Relaxed crystal structures

Dy3Mn2Co7 (R-3m), relaxed in r2SCAN:
{"group": "R-3m", "cell": {"a": 5.115, "c": 23.801}, "sites": [["Dy", "3a", 0, 0, 0], ["Dy", "6c", 0, 0, 0.1405], ["Mn", "6c", 0, 0, 0.3328], ["Co", "3b", 0, 0, 0.5], ["Co", "18h", 0.1672, 0.8328, 0.2485]]}
